Relaxed structures from a DFT study of Cl on O's site in amorphous In-Ga-Zn oxide (In:Ga:Zn = 1:4:1)

They can include metastable forms and reference structures, such as a clean host or a free molecule. Learned potentials proposed many of the starting structures, and made any amorphous part.

A periodic cell (ClGa48In12O101Zn12, charge +1), relaxed in r2SCAN:
174
Lattice="12.9534 0 0 0 12.9534 0 0 0 12.9534" pbc="T T T"
O 12.196 5.227 0.046
O 4.559 5.341 0.064
O 3.696 12.076 0.084
O 1.772 9.106 0.326
O 8.857 9.212 0.434
Ga 0.276 10.16 0.396
O 9.855 6.599 0.65
O 2.64 3.401 0.925
Ga 2.893 5.338 1.081
Zn 10.589 8.335 1.269
Cl 7.165 6.112 1.371
Zn 7.366 10.013 1.442
O 1.281 0.216 1.588
In 7.205 1.789 1.649
Ga 9.675 12.461 1.637
O 5.815 3.321 1.746
O 10.272 3.712 1.725
O 9.197 1.292 1.895
In 12.459 4.609 1.961
Zn 2.639 8.706 2.04
In 2.893 11.898 1.96
O 11.372 0.062 2.175
O 12.72 2.587 2.183
O 3.441 6.84 2.157
Zn 5.22 7.322 2.182
O 0.609 10.737 2.173
O 1.44 5.249 2.401
O 8.27 11.513 2.353
Ga 10.94 1.978 2.472
In 1.852 2.09 2.465
O 3.786 10.174 2.489
In 9.386 5.316 2.797
O 6.369 8.819 2.811
O 3.561 0.727 2.932
O 11.124 8.982 2.936
Ga 12.903 12.378 2.979
O 1.363 8.059 3.316
O 6.578 0.78 3.406
Zn 6.05 4.408 3.387
O 11.38 5.643 3.441
O 8.928 7.24 3.613
Ga 1.913 6.387 3.765
Ga 4.926 1.431 3.909
O 7.965 4.133 3.912
In 12.935 9.414 3.856
Ga 7.669 12.287 3.919
O 5.817 6.342 4.039
Ga 7.189 7.601 4.016
Zn 4.926 9.922 4.008
O 0.986 0.506 4.097
O 4.747 3.222 4.236
O 11.132 2.07 4.324
O 1.713 3.079 4.326
Ga 10.04 8.545 4.333
O 12.211 11.359 4.459
O 3.264 5.611 4.808
O 6.537 11.116 4.812
Zn 0.087 2.103 4.863
O 9.119 12.765 4.939
O 9.206 10.004 5.024
Ga 3.191 3.788 5.065
Ga 11.936 6.124 5.109
Zn 2.574 12.873 5.078
O 4.012 8.447 5.167
O 3.587 11.127 5.263
O 0.8 6.244 5.367
Ga 4.56 6.723 5.495
O 11.372 7.878 5.469
O 4.375 0.832 5.62
Ga 10.118 1.281 5.599
Ga 7.995 3.82 5.748
O 7.277 8.173 5.742
O 1.018 9.71 5.771
Ga 2.85 9.597 6.08
Ga 7.533 9.973 6.091
Ga 0.095 11.329 6.125
Ga 10.018 11.423 6.075
O 11.411 4.958 6.404
In 5.204 11.935 6.417
O 9.183 2.55 6.504
O 8.473 5.447 6.473
O 6.605 2.936 6.593
O 1.385 12.524 6.635
O 10.856 0.086 6.818
O 12.723 2.124 6.799
O 3.515 3.284 6.801
O 5.443 6.031 6.943
O 11.527 10.616 6.92
Ga 5.022 2.072 6.957
O 5.912 10.081 7.097
Ga 1.348 6.204 7.157
O 8.647 10.912 7.29
In 7.235 6.876 7.405
O 6.37 0.44 7.487
Ga 12.316 3.758 7.526
In 11.745 8.705 7.473
O 3.062 6.503 7.645
Ga 0.709 0.814 7.784
O 1.051 4.476 7.751
In 9.997 5.577 7.901
O 2.913 9.425 7.92
In 7.886 1.801 8.079
O 0.22 7.342 8.098
O 10.119 7.684 8.197
Ga 2.405 3.323 8.324
O 4.24 11.989 8.285
Ga 4.521 5.446 8.517
O 4.432 1.707 8.708
Ga 10.982 0.171 8.757
O 7.3 8.489 8.771
O 12.78 12.509 8.806
O 11.281 4.335 8.943
Ga 6.14 9.904 8.885
O 9.114 0.215 8.98
O 1.499 1.897 8.995
O 5.99 4.239 9.002
Zn 3.366 7.872 9.056
Ga 3.299 10.724 9.129
Ga 8.541 11.421 9.064
Ga 5.519 0.102 9.223
O 8.305 6.152 9.169
O 8.631 3.379 9.291
O 3.488 4.188 9.485
O 11.435 1.814 9.55
Ga 8.941 8.094 9.597
O 12.448 9.562 9.647
O 6.788 11.496 9.601
Ga 4.984 2.969 9.926
O 4.762 6.735 9.856
Ga 0.238 7.901 9.899
O 6.646 1.582 10.041
Ga 7.503 4.705 9.959
Ga 10.292 3.178 10.091
O 4.717 9.666 10.082
O 9.15 9.957 10.072
Ga 0.02 11.274 10.235
O 2.058 11.429 10.253
O 1.978 8.094 10.412
O 11.035 11.95 10.477
Zn 0.253 2.102 10.585
O 12.432 6.532 10.87
O 4.699 12.693 10.874
O 9.655 7.494 11.223
O 1.256 3.701 11.251
O 10.007 4.472 11.435
Ga 2.922 12.606 11.408
O 9.432 1.728 11.521
O 6.622 5.05 11.533
Ga 7.585 1.502 11.594
Ga 5.315 6.442 11.615
Ga 10.701 0.384 11.693
O 2.003 1.186 11.749
O 4.579 2.844 11.744
Ga 0.598 5.312 11.773
O 6.764 7.813 11.786
Ga 5.5 9.21 11.766
In 10.194 10.241 11.814
Ga 10.826 6.081 11.962
O 12.088 1.466 12.139
Ga 2.725 2.881 12.11
Ga 2.479 7.893 12.141
O 0.262 11.534 12.119
O 4.292 7.983 12.407
Ga 5.485 12.192 12.484
O 1.99 6.174 12.596
Ga 8.41 7.561 12.644
O 7.525 2.961 12.777
O 6.151 10.515 12.848
O 9.892 12.073 12.829
Zn 0.443 0.402 12.902
O 6.81 0.416 12.929
Zn 9.505 3.365 12.934
Ga 5.776 3.906 12.898
O 11.683 9.282 12.9

A periodic cell (ClGa48In12O101Zn12, charge +1), relaxed in HSE06:
174
Lattice="12.9534 0 0 0 12.9534 0 0 0 12.9534" pbc="T T T"
O 12.207 5.253 0.067
O 4.584 5.356 0.101
O 3.702 12.08 0.068
O 1.751 9.081 0.33
O 8.86 9.227 0.417
Ga 0.279 10.162 0.379
O 9.867 6.631 0.619
O 2.635 3.413 0.93
Ga 2.891 5.35 1.088
Zn 10.598 8.355 1.261
Cl 7.213 6.08 1.387
Zn 7.37 10.021 1.433
O 1.289 0.227 1.586
In 7.199 1.764 1.629
Ga 9.682 12.479 1.642
O 5.834 3.303 1.743
O 10.259 3.722 1.745
O 9.19 1.303 1.899
In 2.922 11.943 1.945
In 12.458 4.619 1.969
Zn 2.647 8.718 2.039
O 0.589 10.749 2.147
O 11.37 0.081 2.195
O 12.715 2.607 2.21
O 3.447 6.848 2.158
Zn 5.245 7.269 2.166
O 1.431 5.272 2.401
O 8.279 11.524 2.351
Ga 10.934 1.991 2.49
In 1.849 2.099 2.462
O 3.761 10.213 2.501
O 6.371 8.804 2.799
O 3.577 0.762 2.895
In 9.386 5.285 2.867
O 11.15 8.934 2.953
Ga 12.914 12.39 2.967
O 1.382 8.072 3.332
O 6.575 0.771 3.392
Zn 6.071 4.386 3.387
O 11.379 5.621 3.459
O 8.934 7.225 3.628
Ga 1.913 6.396 3.77
In 0.004 9.437 3.821
Ga 4.93 1.433 3.901
Ga 7.673 12.288 3.917
O 7.969 4.121 3.951
O 5.83 6.337 4.036
Ga 7.195 7.604 4.01
Zn 4.921 9.92 3.999
O 1.008 0.503 4.09
O 4.756 3.219 4.243
O 11.121 2.062 4.339
O 1.723 3.08 4.312
Ga 10.053 8.529 4.344
O 12.238 11.359 4.439
O 3.264 5.615 4.811
O 6.547 11.115 4.81
Zn 0.091 2.096 4.855
O 9.117 12.754 4.946
O 9.218 9.992 5.024
Ga 3.196 3.789 5.055
Ga 11.94 6.122 5.117
Zn 2.576 12.867 5.11
O 4.023 8.447 5.168
O 3.601 11.13 5.282
O 0.8 6.244 5.372
Ga 4.573 6.724 5.475
O 11.348 7.851 5.499
O 4.39 0.823 5.608
Ga 10.111 1.268 5.61
O 7.283 8.168 5.738
O 1.038 9.716 5.745
Ga 7.986 3.806 5.781
Ga 2.861 9.596 6.077
Ga 7.541 9.968 6.082
Ga 0.102 11.315 6.106
Ga 10.017 11.414 6.082
O 11.399 4.96 6.403
In 5.22 11.931 6.416
O 9.159 2.52 6.515
O 8.46 5.437 6.49
O 6.593 2.937 6.625
O 1.36 12.527 6.638
O 10.845 0.074 6.828
O 12.712 2.125 6.794
O 3.492 3.256 6.784
O 11.538 10.599 6.891
Ga 5.012 2.065 6.954
O 5.422 6.072 6.96
O 5.931 10.086 7.091
Ga 1.332 6.201 7.166
O 8.657 10.891 7.293
In 7.229 6.877 7.4
O 6.373 0.435 7.483
Ga 12.294 3.755 7.518
In 11.736 8.702 7.473
O 1.025 4.473 7.746
O 3.035 6.487 7.679
Ga 0.684 0.814 7.784
In 9.993 5.596 7.891
O 2.928 9.424 7.915
In 7.873 1.793 8.095
O 0.209 7.349 8.099
O 10.12 7.685 8.202
Ga 2.386 3.325 8.304
O 4.256 11.978 8.276
Ga 4.504 5.456 8.533
O 4.437 1.699 8.703
Ga 10.972 0.179 8.767
O 7.297 8.48 8.773
O 12.765 12.517 8.815
O 11.242 4.327 8.919
Ga 6.145 9.902 8.877
O 9.108 0.208 8.977
O 1.484 1.902 8.98
O 5.965 4.249 9.011
O 8.296 6.144 9.15
Zn 3.345 7.866 9.066
Ga 3.311 10.722 9.121
Ga 8.541 11.416 9.059
Ga 5.522 0.098 9.214
O 8.602 3.362 9.324
O 3.473 4.173 9.464
O 11.419 1.821 9.557
Ga 8.941 8.102 9.589
O 12.456 9.564 9.635
O 6.792 11.49 9.59
Ga 4.965 2.969 9.918
Ga 7.484 4.712 9.948
O 4.74 6.727 9.882
Ga 0.229 7.902 9.9
O 6.637 1.574 10.041
Ga 10.275 3.184 10.091
O 4.73 9.668 10.078
O 9.152 9.962 10.077
Ga 0.02 11.272 10.224
O 2.07 11.438 10.232
O 1.962 8.099 10.421
O 11.032 11.956 10.486
Zn 0.251 2.11 10.584
O 12.437 6.531 10.879
O 4.703 12.687 10.863
O 9.643 7.48 11.196
O 1.251 3.704 11.267
O 10.043 4.461 11.449
Ga 2.929 12.608 11.39
O 9.429 1.724 11.527
O 6.619 5.049 11.532
Ga 7.588 1.509 11.584
Ga 5.318 6.44 11.631
Ga 10.705 0.395 11.693
O 2.023 1.188 11.747
O 4.568 2.874 11.738
Ga 0.598 5.315 11.788
O 6.758 7.807 11.822
Ga 5.498 9.205 11.763
In 10.179 10.27 11.818
Ga 10.83 6.085 11.963
O 12.103 1.453 12.135
Ga 2.72 2.887 12.118
Ga 2.476 7.889 12.141
O 0.291 11.527 12.098
O 4.284 7.991 12.4
Ga 5.488 12.189 12.466
O 2.008 6.165 12.587
Ga 8.43 7.572 12.629
O 7.52 2.955 12.774
O 6.143 10.515 12.837
O 9.909 12.088 12.84
Zn 0.468 0.389 12.883
O 6.806 0.416 12.912
Zn 9.492 3.378 12.944
Ga 5.781 3.909 12.901
O 11.67 9.318 12.888

A periodic cell (Ga48In12O102Zn12), relaxed in r2SCAN:
174
Lattice="12.9534 0 0 0 12.9534 0 0 0 12.9534" pbc="T T T"
O 12.199 5.21 0.045
O 3.669 12.038 0.035
O 4.701 5.433 0.126
O 1.746 9.015 0.361
Ga 0.275 10.106 0.375
O 8.828 9.109 0.53
O 9.924 6.52 0.763
O 2.659 3.448 0.905
Ga 2.878 5.368 1.096
Zn 10.58 8.292 1.349
O 7.341 6.404 1.371
Zn 7.347 9.995 1.477
O 1.271 0.252 1.559
In 7.21 1.792 1.625
Ga 9.686 12.458 1.64
O 5.892 3.386 1.713
O 10.249 3.697 1.706
Zn 5.478 6.73 1.706
O 9.198 1.287 1.862
In 2.88 11.923 1.928
In 12.392 4.644 1.985
Zn 2.845 8.615 1.998
O 3.614 6.793 2.108
O 0.617 10.771 2.116
O 11.38 0.082 2.16
O 12.72 2.62 2.186
O 8.275 11.529 2.348
In 1.856 2.12 2.437
O 1.398 5.319 2.377
Ga 10.93 2.004 2.463
O 3.769 10.219 2.465
In 9.224 5.421 2.577
O 3.596 0.785 2.806
O 6.362 8.918 2.799
O 11.213 8.891 3.015
Ga 12.921 12.41 2.954
O 1.518 8.085 3.317
O 6.582 0.795 3.388
Zn 6.097 4.387 3.386
O 11.27 5.637 3.427
O 8.921 7.293 3.563
Ga 1.852 6.378 3.806
In 0.097 9.439 3.769
Ga 4.915 1.426 3.877
O 7.997 4.125 3.864
Ga 7.157 7.636 3.852
Zn 4.96 9.85 3.917
Ga 7.672 12.296 3.912
O 5.871 6.288 3.958
O 1.041 0.524 4.07
O 4.739 3.222 4.191
O 11.153 2.032 4.314
O 1.709 3.121 4.294
Ga 10.043 8.515 4.371
O 12.274 11.36 4.415
Zn 0.107 2.111 4.838
O 3.234 5.625 4.814
O 6.554 11.141 4.821
O 9.118 12.762 4.945
Ga 3.201 3.796 5.041
O 9.211 10.007 5.008
Ga 11.828 6.069 5.097
O 4.053 8.443 5.134
Zn 2.566 12.835 5.099
O 3.585 11.117 5.245
O 0.711 6.238 5.349
Ga 4.626 6.715 5.353
O 4.364 0.82 5.581
Ga 10.139 1.263 5.597
O 11.191 7.747 5.612
Ga 8.027 3.82 5.701
O 7.245 8.149 5.65
O 1.043 9.673 5.727
Ga 2.877 9.568 6.041
Ga 7.526 9.938 6.052
Ga 0.103 11.271 6.098
Ga 9.993 11.405 6.089
O 11.366 4.878 6.392
In 5.208 11.909 6.384
O 9.194 2.536 6.484
O 6.619 2.928 6.546
O 8.47 5.434 6.473
O 1.365 12.485 6.632
O 10.844 0.055 6.825
O 12.707 2.084 6.771
O 3.521 3.269 6.77
Ga 5.035 2.058 6.925
O 5.401 6.049 6.891
O 11.526 10.573 6.868
Ga 1.297 6.178 7.138
O 5.916 10.056 7.079
In 7.214 6.881 7.342
O 8.655 10.838 7.31
O 6.358 0.438 7.45
Ga 12.281 3.708 7.519
In 11.66 8.683 7.521
O 1.024 4.431 7.694
O 2.991 6.465 7.685
Ga 0.68 0.779 7.769
In 10 5.595 7.894
O 2.916 9.408 7.888
In 7.889 1.78 8.043
O 0.166 7.303 8.084
Ga 2.39 3.3 8.282
O 4.238 11.977 8.255
O 10.118 7.654 8.373
Ga 4.487 5.437 8.465
O 4.426 1.694 8.676
Ga 10.958 0.146 8.764
O 7.27 8.445 8.771
O 12.761 12.489 8.809
O 11.279 4.338 8.94
Ga 6.132 9.878 8.867
O 9.086 0.177 8.959
O 1.49 1.871 8.964
O 5.965 4.226 8.97
Zn 3.338 7.857 9.04
O 8.265 6.121 9.139
Ga 3.292 10.711 9.096
Ga 8.548 11.363 9.086
Ga 5.517 0.087 9.193
O 8.626 3.341 9.285
O 3.464 4.166 9.449
O 11.43 1.815 9.491
O 12.435 9.532 9.611
O 6.779 11.48 9.575
Ga 8.838 7.989 9.726
O 4.75 6.715 9.815
Ga 4.96 2.96 9.898
Ga 7.488 4.67 9.916
Ga 0.208 7.864 9.878
O 6.633 1.572 10.012
Ga 10.297 3.169 10.071
O 4.704 9.669 10.064
O 9.086 9.889 10.136
Ga 12.925 11.237 10.221
O 2.048 11.424 10.215
O 1.944 8.091 10.391
O 10.989 11.905 10.438
Zn 0.245 2.076 10.557
O 12.405 6.527 10.888
O 4.696 12.716 10.852
O 1.23 3.681 11.233
O 10.032 4.419 11.441
O 9.5 7.387 11.383
Ga 2.915 12.6 11.363
O 9.428 1.658 11.51
O 6.669 5.074 11.505
Ga 7.578 1.478 11.56
Ga 5.359 6.476 11.554
Ga 10.681 0.299 11.687
O 2.018 1.19 11.736
O 4.579 2.923 11.729
Ga 0.581 5.296 11.768
O 6.745 7.826 11.784
Ga 5.491 9.223 11.763
In 10.058 10.101 11.919
Ga 10.783 6.057 12
O 12.08 1.392 12.083
Ga 2.721 2.899 12.09
Ga 2.457 7.872 12.112
O 0.258 11.482 12.094
O 4.262 7.993 12.348
O 2.042 6.117 12.531
Ga 5.467 12.188 12.464
O 7.541 2.945 12.729
O 6.168 10.531 12.821
O 9.898 12 12.845
Zn 0.45 0.357 12.861
O 6.782 0.424 12.911
Zn 9.536 3.284 12.918
Ga 5.854 3.95 12.865
Ga 8.239 7.366 12.937
O 11.653 9.242 12.946

A periodic cell (Ga48In12O102Zn12), relaxed in HSE06:
174
Lattice="12.9534 0 0 0 12.9534 0 0 0 12.9534" pbc="T T T"
O 3.684 12.054 0.026
O 12.204 5.231 0.066
O 4.704 5.431 0.127
O 1.726 9.003 0.351
Ga 0.264 10.102 0.36
O 8.823 9.107 0.533
O 9.92 6.521 0.774
O 2.655 3.449 0.909
Ga 2.868 5.371 1.1
O 7.34 6.416 1.381
Zn 10.582 8.295 1.357
Zn 7.35 10.006 1.485
O 1.28 0.251 1.553
In 7.204 1.774 1.603
Ga 9.693 12.476 1.638
O 5.918 3.383 1.704
O 10.246 3.701 1.716
Zn 5.47 6.723 1.693
O 9.194 1.298 1.852
In 2.908 11.956 1.912
In 12.394 4.645 1.99
Zn 2.822 8.623 1.993
O 3.607 6.798 2.094
O 0.587 10.774 2.091
O 11.376 0.098 2.178
O 12.719 2.631 2.206
In 1.853 2.119 2.432
O 1.394 5.32 2.384
O 8.288 11.545 2.35
Ga 10.926 2.015 2.477
O 3.725 10.24 2.484
In 9.24 5.426 2.592
O 3.606 0.803 2.791
O 6.371 8.939 2.821
Ga 12.926 12.412 2.941
O 11.229 8.853 3.038
O 1.506 8.08 3.317
O 6.583 0.792 3.37
Zn 6.12 4.379 3.387
O 11.278 5.629 3.432
O 8.919 7.294 3.569
In 0.108 9.453 3.743
Ga 1.842 6.379 3.81
Ga 4.922 1.427 3.87
O 8.012 4.149 3.887
Ga 7.156 7.639 3.855
Zn 4.944 9.85 3.913
Ga 7.681 12.304 3.914
O 5.87 6.294 3.958
O 1.056 0.512 4.059
O 4.753 3.221 4.189
O 11.148 2.028 4.324
O 1.725 3.106 4.283
Ga 10.044 8.508 4.384
O 12.296 11.355 4.399
Zn 0.113 2.096 4.83
O 3.231 5.625 4.811
O 6.573 11.157 4.835
Ga 3.21 3.793 5.026
O 9.223 10.006 5.014
O 9.122 12.758 4.956
Ga 11.824 6.073 5.1
O 4.054 8.442 5.14
Zn 2.574 12.834 5.119
Ga 4.624 6.715 5.346
O 3.605 11.121 5.266
O 0.704 6.24 5.353
O 4.384 0.816 5.572
Ga 10.139 1.255 5.605
O 11.16 7.726 5.64
Ga 8.03 3.82 5.717
O 7.263 8.15 5.656
O 1.065 9.684 5.7
Ga 2.888 9.573 6.046
Ga 7.538 9.941 6.05
Ga 0.112 11.261 6.08
Ga 9.998 11.4 6.099
O 11.356 4.883 6.388
In 5.227 11.909 6.389
O 9.178 2.518 6.487
O 8.46 5.431 6.496
O 6.618 2.931 6.558
O 1.345 12.492 6.628
O 10.844 0.048 6.832
O 12.703 2.088 6.767
O 3.507 3.249 6.751
O 11.541 10.557 6.845
Ga 5.035 2.056 6.92
O 5.39 6.083 6.903
Ga 1.281 6.179 7.142
O 5.939 10.064 7.082
In 7.21 6.887 7.341
O 8.676 10.818 7.321
O 6.365 0.44 7.448
Ga 12.266 3.71 7.508
In 11.649 8.684 7.528
O 1.005 4.432 7.69
O 2.973 6.455 7.691
Ga 0.665 0.782 7.768
In 10.001 5.616 7.884
O 2.931 9.414 7.89
In 7.885 1.778 8.049
O 0.158 7.313 8.084
Ga 2.377 3.304 8.258
O 4.26 11.971 8.252
O 10.132 7.651 8.399
Ga 4.478 5.447 8.47
O 4.436 1.692 8.668
Ga 10.954 0.157 8.771
O 7.276 8.437 8.778
O 12.757 12.501 8.818
O 9.084 0.175 8.947
O 1.482 1.88 8.947
O 11.246 4.334 8.915
Ga 6.148 9.879 8.866
O 5.948 4.236 8.972
Zn 3.312 7.85 9.039
O 8.265 6.117 9.13
Ga 3.312 10.713 9.099
Ga 8.562 11.358 9.091
Ga 5.529 0.088 9.186
O 8.604 3.325 9.312
O 3.456 4.158 9.423
O 11.421 1.825 9.496
O 12.441 9.53 9.602
O 6.795 11.476 9.569
Ga 8.839 7.982 9.737
O 4.728 6.712 9.826
Ga 4.945 2.964 9.886
Ga 7.474 4.674 9.903
Ga 0.195 7.858 9.88
O 6.63 1.567 10.008
Ga 10.287 3.177 10.065
O 4.723 9.675 10.063
O 9.09 9.886 10.156
Ga 12.916 11.235 10.21
O 2.066 11.429 10.208
O 1.927 8.075 10.396
O 10.979 11.913 10.427
Zn 0.246 2.081 10.555
O 4.709 12.706 10.842
O 12.399 6.522 10.896
O 1.226 3.684 11.249
Ga 2.932 12.605 11.348
O 9.479 7.36 11.392
Ga 7.581 1.481 11.548
O 9.426 1.643 11.517
O 10.067 4.4 11.457
O 6.659 5.068 11.496
Ga 5.355 6.473 11.555
Ga 10.685 0.298 11.681
O 2.035 1.189 11.732
O 4.568 2.937 11.716
Ga 0.575 5.298 11.779
O 6.733 7.819 11.801
Ga 5.488 9.216 11.761
In 10.034 10.106 11.942
Ga 10.777 6.051 12.014
O 12.094 1.369 12.074
Ga 2.716 2.901 12.096
Ga 2.452 7.865 12.11
O 0.26 11.467 12.073
O 4.252 7.995 12.339
Ga 5.478 12.183 12.449
O 2.039 6.113 12.534
O 7.536 2.938 12.718
Zn 0.472 0.337 12.841
O 6.158 10.526 12.819
O 6.785 0.423 12.896
Zn 9.532 3.272 12.924
Ga 5.854 3.947 12.858
Ga 8.236 7.362 12.947
O 11.633 9.254 12.945
O 9.92 12 12.852

A periodic cell (ClGa48In12O101Zn12, charge -1), relaxed in r2SCAN:
174
Lattice="12.9534 0 0 0 12.9534 0 0 0 12.9534" pbc="T T T"
Zn 0.57 0.312 0.016
Zn 9.514 3.369 0.02
O 4.513 5.324 0.086
O 12.164 5.258 0.078
O 1.686 9.061 0.233
Ga 0.208 10.13 0.35
O 8.798 9.286 0.4
O 9.804 6.632 0.686
O 2.68 3.378 0.966
Zn 7.433 10.592 1.037
Ga 2.9 5.348 1.154
Zn 10.504 8.411 1.271
Cl 7.051 6.268 1.453
O 1.489 0.017 1.617
In 7.26 1.793 1.643
Ga 9.857 12.507 1.641
O 9.298 1.33 1.838
O 5.897 3.365 1.778
O 10.275 3.764 1.753
O 5.723 11.501 1.793
In 12.417 4.636 2.005
Zn 2.354 8.678 1.992
In 3.43 11.847 2.009
O 12.759 2.601 2.14
O 0.392 10.604 2.132
O 11.524 0.117 2.154
O 3.324 6.84 2.323
In 1.882 1.999 2.441
O 1.413 5.175 2.428
O 8.507 11.554 2.38
Ga 11 2.013 2.475
In 9.285 5.405 2.749
O 3.638 9.912 2.725
O 3.716 0.806 2.835
Ga 0.079 12.306 2.927
O 10.981 8.939 2.975
Zn 5.646 10.065 3.123
O 1.078 7.936 3.219
Zn 4.551 7.862 3.347
Zn 6.011 4.547 3.409
O 6.753 0.949 3.504
O 11.291 5.658 3.469
O 8.725 7.288 3.586
Ga 1.877 6.371 3.762
Ga 5.027 1.48 3.894
O 7.935 4.173 3.917
In 12.789 9.388 3.855
Ga 7.757 12.358 3.864
Ga 6.942 7.745 3.976
O 1.033 0.49 4.075
O 4.784 3.252 4.249
O 11.172 2.101 4.334
O 1.731 2.993 4.306
O 5.705 6.339 4.306
Ga 9.876 8.501 4.356
O 12.21 11.399 4.446
O 6.622 11.194 4.742
Zn 0.115 2.062 4.867
O 3.151 5.506 4.887
O 9.192 12.809 4.93
O 9.23 10.073 4.994
Ga 3.191 3.696 5.059
Ga 11.867 6.14 5.124
Zn 2.569 12.883 5.112
O 3.714 8.173 5.175
O 3.511 11.183 5.289
O 0.734 6.266 5.368
O 11.244 7.867 5.499
O 4.402 0.835 5.57
Ga 10.153 1.315 5.614
Ga 7.974 3.821 5.734
O 7.444 8.189 5.731
O 0.976 9.696 5.706
Ga 4.293 6.568 5.874
Ga 2.829 9.601 5.942
Ga 7.562 10.011 6.016
Ga 0.102 11.32 6.096
Ga 10.049 11.452 6.05
In 5.202 11.902 6.315
O 9.17 2.554 6.503
O 11.418 4.971 6.454
O 8.508 5.412 6.504
O 1.347 12.543 6.649
O 6.594 2.976 6.651
O 10.879 0.113 6.843
O 12.734 2.146 6.809
O 3.507 3.192 6.802
O 11.536 10.623 6.92
Ga 5.045 2.011 6.969
O 5.908 10.044 6.973
O 5.483 5.975 7.132
Ga 1.329 6.215 7.125
In 7.291 6.889 7.338
O 8.66 10.934 7.257
O 6.351 0.449 7.452
Ga 12.348 3.779 7.548
In 11.692 8.7 7.476
O 3.089 6.492 7.553
Ga 0.682 0.823 7.805
O 1.086 4.494 7.773
O 2.876 9.392 7.811
In 9.99 5.533 7.964
In 7.876 1.816 8.091
O 0.192 7.329 8.08
O 4.263 11.96 8.232
Ga 2.431 3.308 8.325
O 10.115 7.649 8.261
O 4.441 1.664 8.734
Ga 4.632 5.377 8.693
Ga 10.97 0.164 8.776
O 7.267 8.467 8.752
Ga 6.115 9.893 8.763
O 12.774 12.515 8.828
O 9.099 0.217 8.981
O 1.49 1.906 9.01
O 11.315 4.308 8.986
Zn 3.4 7.877 9.009
Ga 3.25 10.707 9
Ga 8.534 11.413 9.027
Ga 5.52 0.046 9.224
O 6.042 4.168 9.15
O 8.283 6.141 9.195
O 8.666 3.385 9.318
O 3.514 4.128 9.514
O 6.764 11.472 9.472
O 11.45 1.781 9.616
Ga 8.883 8.061 9.628
O 12.454 9.542 9.628
Ga 0.223 7.87 9.883
O 4.663 9.594 9.91
O 6.689 1.548 10.043
Ga 5.027 2.86 9.991
O 4.693 6.703 9.957
O 9.133 9.943 10.027
Ga 10.313 3.156 10.137
Ga 7.556 4.702 10.068
Ga 0.024 11.254 10.214
O 2.064 11.425 10.181
O 1.978 8.009 10.351
O 11.011 11.928 10.454
Zn 0.306 2.066 10.641
O 12.422 6.524 10.891
O 4.757 12.748 10.925
O 1.265 3.697 11.318
O 9.6 7.5 11.269
Ga 2.976 12.562 11.36
O 9.487 1.72 11.544
O 9.99 4.485 11.456
Ga 7.627 1.47 11.603
O 6.648 5.083 11.625
Ga 5.501 9.196 11.592
Ga 10.768 0.368 11.691
Ga 5.304 6.459 11.721
O 6.754 7.79 11.718
O 2.073 1.156 11.772
O 4.614 2.832 11.799
Ga 0.589 5.315 11.829
In 10.155 10.229 11.774
Ga 10.79 6.114 12
Ga 2.486 7.872 12.089
O 0.243 11.504 12.08
O 12.197 1.37 12.18
Ga 2.757 2.873 12.154
O 6.403 10.576 12.283
O 4.28 8.052 12.355
Ga 5.489 12.132 12.642
O 1.984 6.183 12.651
Ga 8.326 7.584 12.709
O 7.555 2.953 12.762
O 11.621 9.239 12.845
O 9.948 12.065 12.831
O 6.869 0.406 12.938
Ga 5.797 3.932 12.949
O 3.648 11.807 12.923
